Relaxed crystal structures

BiTeBr (P3m1), relaxed in vdW-DF-cx:
{"group": "P3m1", "cell": {"a": 4.263, "c": 6.53}, "sites": [["Bi", "1a", 0, 0, 0], ["Te", "1c", "2/3", "1/3", 0.269], ["Br", "1b", "1/3", "2/3", 0.7111]]}
